Relaxed point defects in ZrCl2 (R3m)

Each is one defect in a periodic cell, named by the atoms that it adds and removes. Nearby atoms may have rearranged, and its site needn't be the most stable one. Unless it was free, the lattice is the bulk crystal's, which may come from another functional.

One Cl vacancy (Cl49Zr25, net moment 1 μB), relaxed in r2SCAN+rVV10:
74
Lattice="-8.473 -4.8919 6.4593 0 9.7837 6.4593 -16.9459 9.7837 6.4593" pbc="T T T"
Cl -3.392 1.958 1.706
Cl -6.769 0.001 4.744
Cl -8.473 2.934 4.748
Cl -5.076 2.931 4.748
Cl -10.168 5.871 4.748
Cl -6.778 5.871 4.748
Cl -3.386 5.862 4.744
Zr -6.774 -1.956 6.453
Zr -8.473 0.976 6.455
Zr -10.17 3.912 6.458
Zr -6.776 3.912 6.458
Zr -11.864 6.85 6.455
Zr -5.082 6.85 6.455
Zr -1.693 6.844 6.453
Zr -8.473 6.852 6.458
Cl -13.558 -0.001 8.186
Cl -10.17 -0.001 8.167
Cl -15.252 2.935 8.186
Cl -11.866 2.933 8.17
Cl -8.473 2.934 8.168
Cl -16.946 5.867 8.166
Cl -13.559 5.869 8.167
Cl -10.169 5.871 8.168
Cl -6.777 5.871 8.168
Cl -18.638 8.807 8.165
Cl -15.254 8.807 8.165
Cl -11.862 8.808 8.167
Cl -8.473 8.809 8.17
Cl -5.084 8.808 8.167
Cl -16.946 11.738 8.165
Cl -13.554 11.742 8.166
Cl -10.168 11.742 8.186
Cl -6.778 11.742 8.186
Cl -20.329 3.921 11.203
Cl -16.946 3.922 11.207
Cl -13.562 3.921 11.203
Cl -10.17 3.912 11.201
Cl -22.016 6.856 11.203
Cl -18.607 6.89 11.213
Cl -15.284 6.89 11.213
Cl -11.876 6.856 11.203
Cl -8.473 6.851 11.201
Cl -20.283 9.792 11.213
Cl -13.609 9.792 11.213
Cl -10.176 9.785 11.203
Cl -18.621 12.669 11.213
Cl -15.271 12.669 11.213
Cl -11.87 12.715 11.207
Cl -16.946 15.638 11.203
Cl -13.56 15.646 11.203
Zr -22.027 4.896 12.913
Zr -18.638 4.901 12.918
Zr -15.254 4.901 12.918
Zr -11.865 4.896 12.913
Zr -8.473 4.892 12.909
Zr -20.319 7.836 12.922
Zr -13.573 7.836 12.922
Zr -10.172 7.828 12.913
Zr -16.946 7.862 12.95
Zr -18.61 10.744 12.95
Zr -15.282 10.744 12.95
Zr -22.02 10.76 12.918
Zr -11.872 10.76 12.918
Zr -20.328 13.69 12.918
Zr -16.946 13.678 12.922
Zr -13.564 13.69 12.918
Zr -15.253 16.628 12.913
Cl -23.722 9.783 14.626
Cl -20.334 9.783 14.646
Cl -22.026 12.717 14.629
Cl -18.64 12.718 14.646
Cl -20.333 15.653 14.626
Cl -16.946 9.784 14.684
Cl -23.722 13.696 17.661
